Relaxed point defects in VB (Cmcm)

Each is one defect in a periodic cell, named by the atoms that it adds and removes. Nearby atoms may have rearranged, and its site needn't be the most stable one. Unless it was free, the lattice is the bulk crystal's, which may come from another functional.

Al in place of one V atom (AlB48V47), relaxed in r2SCAN:
96
Lattice="-6.0611 -8.0039 0 -6.0611 8.0039 0 6.0611 0 -8.8721" pbc="T T T"
Al 0 -6.798 -8.133
B -3.033 -4.506 -8.133
B 0 -4.476 -8.133
V -1.513 -2.82 -8.133
V 1.513 -2.82 -8.133
B -4.53 -0.517 -8.133
B -1.516 -0.5 -8.133
B 1.516 -0.5 -8.133
B 4.53 -0.517 -8.133
V -3.025 1.189 -8.133
V 0 1.183 -8.133
V 3.025 1.189 -8.133
B -3.028 3.498 -8.133
B 0 3.501 -8.133
V -1.519 5.18 -8.133
V 1.519 5.18 -8.133
B -3.031 -3.502 -6.654
B 0 -3.503 -6.656
V -6.061 -1.174 -6.661
V -3.024 -1.184 -6.653
V 0 -1.179 -6.653
V 3.024 -1.184 -6.653
B -1.512 0.501 -6.651
B 1.512 0.501 -6.651
V -1.512 2.822 -6.653
V 1.512 2.822 -6.653
B -3.03 4.502 -6.654
B 0 4.507 -6.655
B -1.542 -7.512 -6.644
V -1.527 -5.177 -6.644
B -4.519 0.492 -6.644
V -4.534 2.827 -6.644
V -3.037 -6.825 -5.172
B -3.031 -4.505 -5.176
B 0 -4.505 -5.174
V -4.547 -2.82 -5.175
V -1.515 -2.822 -5.177
B -7.58 -0.502 -5.175
B -4.542 -0.502 -5.175
B -1.514 -0.502 -5.172
B 1.514 -0.502 -5.172
V -6.061 1.179 -5.203
V -3.024 1.179 -5.172
V 0 1.181 -5.167
B -3.03 3.499 -5.176
B 0 3.5 -5.175
V -4.546 5.181 -5.177
V -1.514 5.184 -5.175
V -4.545 -5.182 -3.699
V -1.516 -5.182 -3.695
B -6.061 -3.5 -3.695
B -3.031 -3.5 -3.697
V -6.061 -1.179 -3.703
V -3.031 -1.183 -3.697
V 0 -1.179 -3.69
B -7.576 0.501 -3.7
B -4.546 0.501 -3.7
B -1.515 0.501 -3.693
B 1.515 0.501 -3.693
V -4.545 2.822 -3.695
V -1.516 2.822 -3.699
B -6.061 4.504 -3.698
B -3.031 4.504 -3.697
V -3.031 6.821 -3.697
B -6.061 -4.505 -2.22
B -3.03 -4.505 -2.217
V -7.576 -2.822 -2.216
V -4.546 -2.822 -2.216
V -1.514 -2.82 -2.219
B -7.575 -0.502 -2.221
B -4.547 -0.502 -2.221
B -1.519 -0.502 -2.219
V -9.085 1.179 -2.222
V -6.061 1.181 -2.226
V -3.037 1.179 -2.222
V 0 1.179 -2.191
B -6.061 3.5 -2.218
B -3.031 3.499 -2.217
V -4.547 5.184 -2.219
B -4.542 7.502 -2.219
V -7.588 -5.177 -0.75
V -4.534 -5.177 -0.75
B -6.061 -3.503 -0.737
B -3.03 -3.502 -0.74
V -9.086 -1.184 -0.74
V -6.061 -1.179 -0.741
V -3.037 -1.184 -0.74
B -10.58 0.492 -0.749
B -7.573 0.501 -0.742
B -4.55 0.501 -0.742
B -1.542 0.492 -0.749
V -7.573 2.822 -0.74
V -4.549 2.822 -0.74
B -6.061 4.507 -0.739
B -3.031 4.502 -0.74
V -6.061 6.83 -0.732

One V vacancy (B48V47), relaxed in r2SCAN:
95
Lattice="-6.0611 -8.0039 0 -6.0611 8.0039 0 6.0611 0 -8.8721" pbc="T T T"
B -3.024 -4.511 -8.132
B 0.003 -4.455 -8.132
V -1.51 -2.809 -8.132
V 1.515 -2.809 -8.132
B -4.576 -0.462 -8.132
B -1.519 -0.496 -8.132
B 1.524 -0.496 -8.132
B 4.581 -0.462 -8.132
V -3.02 1.19 -8.132
V 0.003 1.182 -8.132
V 3.025 1.19 -8.132
B -3.032 3.493 -8.132
B 0.003 3.502 -8.132
V -1.519 5.181 -8.132
V 1.524 5.181 -8.132
B -1.493 -7.495 -6.664
V -1.505 -5.19 -6.663
B -3.023 -3.507 -6.655
B 0.003 -3.495 -6.658
V -6.058 -1.162 -6.667
V -3.034 -1.178 -6.661
V 0.003 -1.174 -6.654
V 3.039 -1.178 -6.661
B -4.563 0.509 -6.664
B -1.515 0.501 -6.651
B 1.52 0.501 -6.652
V -4.551 2.814 -6.663
V -1.512 2.821 -6.654
V 1.517 2.821 -6.654
B -3.033 4.497 -6.655
B 0.003 4.508 -6.654
V -3.026 -6.829 -5.176
B -3.024 -4.508 -5.179
B 0.003 -4.512 -5.177
V -4.545 -2.818 -5.175
V -1.512 -2.827 -5.179
B -7.574 -0.496 -5.178
B -4.543 -0.496 -5.178
B -1.515 -0.504 -5.173
B 1.52 -0.504 -5.173
V -6.058 1.185 -5.185
V -3.029 1.175 -5.176
V 0.003 1.179 -5.172
B -3.032 3.496 -5.179
B 0.003 3.5 -5.176
V -4.544 5.177 -5.179
V -1.511 5.186 -5.175
V -4.542 -5.183 -3.699
V -1.513 -5.183 -3.693
B -6.058 -3.501 -3.693
B -3.028 -3.503 -3.696
V -6.058 -1.181 -3.702
V -3.028 -1.185 -3.696
V 0.003 -1.181 -3.69
B -7.574 0.5 -3.697
B -4.542 0.5 -3.697
B -1.513 0.5 -3.694
B 1.519 0.5 -3.694
V -4.542 2.821 -3.693
V -1.513 2.821 -3.699
B -6.058 4.502 -3.699
B -3.028 4.501 -3.696
V -3.028 6.819 -3.696
B -6.058 -4.512 -2.215
B -3.032 -4.508 -2.213
V -7.573 -2.827 -2.212
V -4.544 -2.827 -2.212
V -1.511 -2.818 -2.216
B -7.576 -0.504 -2.218
B -4.541 -0.504 -2.218
B -1.513 -0.496 -2.214
V -9.09 1.175 -2.215
V -6.058 1.179 -2.219
V -3.026 1.175 -2.215
V 0.003 1.185 -2.207
B -6.058 3.5 -2.216
B -3.024 3.496 -2.212
V -4.545 5.186 -2.216
B -4.543 7.508 -2.214
V -7.565 -5.19 -0.728
V -4.551 -5.19 -0.729
B -6.058 -3.495 -0.734
B -3.033 -3.507 -0.737
V -9.095 -1.178 -0.731
V -6.058 -1.174 -0.737
V -3.022 -1.178 -0.731
B -10.624 0.509 -0.728
B -7.576 0.501 -0.74
B -4.541 0.501 -0.74
B -1.493 0.509 -0.728
V -7.573 2.821 -0.738
V -4.544 2.821 -0.738
B -6.058 4.508 -0.738
B -3.023 4.497 -0.736
V -6.058 6.842 -0.725

One B vacancy (B47V48), relaxed in r2SCAN:
95
Lattice="-6.0611 -8.0039 0 -6.0611 8.0039 0 6.0611 0 -8.8721" pbc="T T T"
V 0.003 -6.862 -8.132
B -2.988 -4.504 -8.132
V -1.492 -2.827 -8.132
V 1.497 -2.827 -8.132
B -4.539 -0.508 -8.132
B -1.508 -0.503 -8.132
B 1.513 -0.504 -8.132
B 4.544 -0.508 -8.132
V -3.035 1.182 -8.132
V 0.003 1.189 -8.132
V 3.04 1.183 -8.132
B -3.068 3.5 -8.132
B 0.003 3.503 -8.132
V -1.519 5.181 -8.132
V 1.525 5.181 -8.132
B -1.512 -7.506 -6.654
B -3.022 -3.498 -6.653
V -6.058 -1.185 -6.654
V -3.022 -1.185 -6.654
V 0.002 -1.18 -6.652
V 3.027 -1.184 -6.654
B -4.543 0.498 -6.654
B -1.513 0.505 -6.655
B 1.518 0.505 -6.655
V -1.518 2.825 -6.656
V 1.523 2.826 -6.655
B -3.034 4.506 -6.653
B 0.003 4.506 -6.655
V -1.508 -5.181 -6.648
B 0.002 -3.483 -6.636
V -4.549 2.824 -6.648
V -3.024 -6.817 -5.177
B -3.021 -4.504 -5.178
B 0.003 -4.501 -5.192
V -4.542 -2.821 -5.175
V -1.51 -2.815 -5.169
B -7.575 -0.5 -5.177
B -4.542 -0.5 -5.177
B -1.512 -0.498 -5.174
B 1.518 -0.498 -5.175
V -6.059 1.184 -5.178
V -3.031 1.187 -5.177
V 0.003 1.187 -5.173
B -3.034 3.5 -5.178
B 0.003 3.503 -5.178
V -4.546 5.188 -5.17
V -1.513 5.183 -5.175
V -4.545 -5.179 -3.696
V -1.511 -5.179 -3.695
B -6.058 -3.5 -3.698
B -3.028 -3.5 -3.696
V -6.058 -1.179 -3.698
V -3.028 -1.178 -3.696
V 0.003 -1.179 -3.693
B -7.574 0.505 -3.696
B -4.543 0.505 -3.696
B -1.513 0.505 -3.695
B 1.518 0.505 -3.695
V -4.545 2.825 -3.696
V -1.511 2.825 -3.696
B -6.058 4.504 -3.693
B -3.028 4.503 -3.696
V -3.028 6.826 -3.696
B -6.058 -4.501 -2.2
B -3.034 -4.504 -2.213
V -7.571 -2.815 -2.222
V -4.546 -2.815 -2.222
V -1.513 -2.821 -2.217
B -7.573 -0.498 -2.217
B -4.543 -0.498 -2.217
B -1.513 -0.5 -2.215
V -9.093 1.187 -2.214
V -6.058 1.187 -2.218
V -3.024 1.187 -2.214
V 0.003 1.184 -2.214
B -6.058 3.503 -2.214
B -3.021 3.501 -2.214
V -4.542 5.183 -2.217
B -4.542 7.503 -2.215
B -6.058 -3.482 -0.756
V -7.568 -5.18 -0.744
V -4.548 -5.18 -0.743
B -3.034 -3.498 -0.738
V -9.083 -1.185 -0.737
V -6.058 -1.18 -0.74
V -3.034 -1.184 -0.737
B -10.605 0.498 -0.737
B -7.574 0.505 -0.737
B -4.543 0.505 -0.737
B -1.512 0.498 -0.737
V -7.579 2.825 -0.736
V -4.538 2.826 -0.736
B -6.058 4.506 -0.737
B -3.022 4.506 -0.738
V -6.058 6.819 -0.738
